Relaxed structures from a DFT study of these cases:
- the reaction Hf* + Hhfac(g) → Hf(hfac)* + H* (on O) at a top Hf atom (originally bonded to 5 O) on bare amorphous HfO2
- a top Hf atom (originally bonded to 5 O) carrying 1 hfac (the surface has 1 H on its O atoms) on bare amorphous HfO2

They can include metastable forms and reference structures, such as a clean host or a free molecule. Learned potentials proposed many of the starting structures, and made any amorphous part.

A slab (C5F6H8Hf28O61), relaxed in r2SCAN+rVV10 with the first 49 atoms held:
108
Lattice="11.0452 0 0 -0.3012 10.8186 0 0 0 30" pbc="T T F"
H 3.936 6.808 6
O 4.147 7.473 6.655
H 0.503 1.544 7.021
H 2.618 3.776 7.005
O 1.034 0.885 7.479
O 1.971 3.436 7.627
H 6.892 8.544 7.691
O 1.544 9.102 7.87
O 9.528 8.735 8.066
Hf 3.057 7.979 8.209
H 4.377 10.627 8.22
O 2.018 6.307 8.3
O 4.565 9.685 8.312
O 6.901 8.257 8.61
Hf -0.088 9.996 8.559
O 10.165 4.413 8.75
Hf 2.333 1.742 8.914
O 4.261 1.958 8.916
Hf 1.026 4.792 8.981
H 6.879 6.044 8.958
O 9.872 0.572 9.287
O 6.962 5.309 9.578
O 7.571 2.533 9.751
Hf 8.725 8.243 9.782
O 1.72 0.124 9.932
Hf 5.617 9.168 10.042
O 1.548 3.061 10.13
Hf 8.717 4.309 10.109
O 3.958 7.954 10.117
Hf 5.618 2.347 10.356
O 9.403 6.454 10.389
O 10.53 9.066 10.431
O 5.564 0.263 10.567
Hf 8.797 1.012 10.78
O 7.66 9.826 10.836
O 0.983 5.385 10.872
O 5.046 4.194 10.951
O 6.887 7.56 10.973
O 9.74 2.813 11.216
Hf 6.206 5.764 11.69
O 1.466 8.172 11.661
Hf 0.733 10.249 11.7
Hf -0.152 6.857 11.828
Hf 0.517 3.438 11.92
O 7.726 4.499 11.956
O 4.279 2.079 12.061
O 6.846 1.814 12.203
Hf 3.387 7.977 12.179
O 5.192 9.052 12.168
O 9.939 0.174 12.286
O 4.158 6.13 12.323
O 0.98 1.486 12.361
O 10.298 5.045 12.587
O 2.808 10.197 12.557
Hf 5.138 0.294 12.655
Hf 7.387 8.723 12.744
Hf 3.987 3.953 12.769
O 9.412 8.08 12.844
O 2.028 4.088 13.175
O 6.765 6.897 13.413
Hf 7.474 3.116 13.604
O 5.76 4.425 13.637
O 6.679 10.448 13.573
O 0.47 9.903 13.724
O 0.479 6.852 13.914
Hf 10.751 1.041 14.014
O -0.081 3.12 14.209
O 3.063 8.127 14.25
O 8.76 1.659 14.388
O 4.462 0.211 14.551
Hf 10.345 5.144 14.565
O 3.8 2.873 14.666
O 8.357 4.717 14.707
Hf 10.266 8.559 14.797
Hf 2.292 10.1 14.764
O 7.927 8.676 14.942
O 1.541 1.199 15.074
O 6.318 2.475 15.128
Hf 1.896 3.252 15.125
Hf 7.569 6.561 15.203
O 3.465 5.322 15.279
Hf 7.671 10.78 15.259
Hf 2.028 6.765 15.395
O 9.696 10.447 15.433
O 9.573 6.789 15.646
Hf 5.118 4.263 15.746
O 0.889 5.022 15.743
O 1.044 8.598 15.845
Hf 5.042 1.245 16.226
O 6.245 5.808 16.361
O 6.663 0.216 16.672
O 3.123 10.676 16.703
O 4.791 2.958 17.192
O 2.063 3.27 17.242
O 2.458 6.629 17.454
H 2.586 10.617 17.498
C 2.154 3.603 18.443
C 2.657 6.115 18.579
F 0.699 1.862 19.077
C 2.471 4.817 19.063
F 2.823 1.45 19.186
F 4.374 7.618 19.157
C 1.889 2.4 19.379
C 3.186 7.169 19.58
F 2.343 8.211 19.626
H 2.609 4.733 20.13
F 1.886 2.705 20.678
F 3.336 6.708 20.827

A slab (C5F6H8Hf28O61), relaxed in r2SCAN+rVV10 with the first 49 atoms held:
108
Lattice="11.0452 0 0 -0.3012 10.8186 0 0 0 30" pbc="T T F"
H 3.936 6.808 6
O 4.147 7.473 6.655
H 0.503 1.544 7.021
H 2.618 3.776 7.005
O 1.034 0.885 7.479
O 1.971 3.436 7.627
H 6.892 8.544 7.691
O 1.544 9.102 7.87
O 9.528 8.735 8.066
Hf 3.057 7.979 8.209
H 4.377 10.627 8.22
O 2.018 6.307 8.3
O 4.565 9.685 8.312
O 6.901 8.257 8.61
Hf -0.088 9.996 8.559
O 10.165 4.413 8.75
Hf 2.333 1.742 8.914
O 4.261 1.958 8.916
Hf 1.026 4.792 8.981
H 6.879 6.044 8.958
O 9.872 0.572 9.287
O 6.962 5.309 9.578
O 7.571 2.533 9.751
Hf 8.725 8.243 9.782
O 1.72 0.124 9.932
Hf 5.617 9.168 10.042
O 1.548 3.061 10.13
Hf 8.717 4.309 10.109
O 3.958 7.954 10.117
Hf 5.618 2.347 10.356
O 9.403 6.454 10.389
O 10.53 9.066 10.431
O 5.564 0.263 10.567
Hf 8.797 1.012 10.78
O 7.66 9.826 10.836
O 0.983 5.385 10.872
O 5.046 4.194 10.951
O 6.887 7.56 10.973
O 9.74 2.813 11.216
Hf 6.206 5.764 11.69
O 1.466 8.172 11.661
Hf 0.733 10.249 11.7
Hf -0.152 6.857 11.828
Hf 0.517 3.438 11.92
O 7.726 4.499 11.956
O 4.279 2.079 12.061
O 6.846 1.814 12.203
Hf 3.387 7.977 12.179
O 5.192 9.052 12.168
O 9.945 0.187 12.286
O 4.171 6.134 12.326
O 1 1.49 12.367
O 2.811 10.2 12.548
Hf 5.137 0.29 12.649
O 10.315 5.065 12.611
Hf 4.002 3.954 12.735
O 9.431 8.084 12.831
Hf 7.395 8.72 12.751
O 2.038 4.12 13.14
O 6.773 6.893 13.432
Hf 7.459 3.13 13.619
O 5.75 4.43 13.637
O 6.678 10.45 13.575
O 0.468 9.924 13.726
Hf 10.753 1.052 14.019
O 0.482 6.855 13.995
O -0.074 3.13 14.138
O 2.985 8.122 14.22
O 8.752 1.673 14.397
O 4.464 0.182 14.554
O 3.806 2.867 14.562
Hf 10.365 5.167 14.603
O 8.367 4.736 14.694
Hf 10.263 8.557 14.798
Hf 2.281 10.072 14.759
O 7.964 8.687 14.901
Hf 1.908 3.289 14.998
O 1.532 1.253 15.113
O 6.298 2.495 15.175
Hf 7.549 6.552 15.24
Hf 7.68 10.781 15.258
O 3.364 5.236 15.39
O 9.7 10.463 15.436
Hf 2.059 6.826 15.559
O 9.55 6.796 15.677
Hf 5.054 4.204 15.757
O 0.896 4.896 15.8
O 1.03 8.673 15.864
Hf 5.021 1.196 16.214
O 6.257 5.667 16.369
O 6.678 0.242 16.677
O 3.843 7.666 16.673
O 3.098 10.674 16.708
O 4.525 2.886 17.138
F 6.454 8.231 17.097
H 2.532 10.613 17.482
O 1.628 6.548 17.646
C 4.339 7.273 17.753
C 5.672 7.92 18.164
C 2.381 6.187 18.589
C 3.743 6.428 18.696
F 5.416 9.072 18.797
F 6.395 7.153 18.977
F 1.161 4.287 19.235
H 4.288 6.106 19.567
C 1.644 5.447 19.711
F 0.613 6.171 20.156
F 2.437 5.164 20.751
